Relaxed surfaces of Al2GeSe (I-42d)

Miller indices refer to the conventional cell with roughly a = 5.8 Å, c = 11.7 Å. A slab's termination, or an adsorbate's site, needn't be the most stable one. Unless it was free, the lattice is the bulk crystal's, which may come from another functional.

A (110) slab with H2O added as an adsorbate (8 Al, 4 Ge, 2 H, 1 O and 4 Se atoms), relaxed in RPBE with the first 8 atoms held:
19
Lattice="7.1936 0 0 -2.464 6.7584 0 0 0 20.2575" pbc="T T F"
Ge -1.149 3.237 5.351
Se 3.498 0.092 5.716
Al 3.853 2.538 6.361
Al -0.988 5.518 6.362
Al -0.114 2.695 7.595
Al 2.149 5.995 7.819
Se 7.086 0.062 7.851
Ge 2.223 3.517 7.92
Ge 3.447 0.113 9.855
Al 3.366 2.593 9.928
Se 5.862 3.407 9.888
Al -1.374 6.059 10.136
Al 2.622 5.904 11.42
Al 0.055 2.335 11.764
Se 2.294 3.463 12.062
Ge -2.397 6.633 12.384
H -1.137 4.355 13.008
O -0.913 3.399 13.196
H 5.439 2.995 13.48

A (110) slab (8 Al, 4 Ge and 4 Se atoms), relaxed in RPBE with the first 8 atoms held:
16
Lattice="7.1936 0 0 -2.464 6.7584 0 0 0 20.2575" pbc="T T F"
Ge -1.149 3.237 5.351
Se 3.498 0.092 5.716
Al 3.853 2.538 6.361
Al -0.988 5.518 6.362
Al -0.114 2.695 7.595
Al 2.149 5.995 7.819
Se 7.086 0.062 7.851
Ge 2.223 3.517 7.92
Ge 3.456 0.143 9.835
Al 3.387 2.621 9.939
Se 5.859 3.445 9.91
Al -1.344 6.081 10.164
Al 0.253 2.144 11.398
Al 2.62 5.92 11.395
Se 2.272 3.477 12.043
Ge -2.382 6.621 12.407
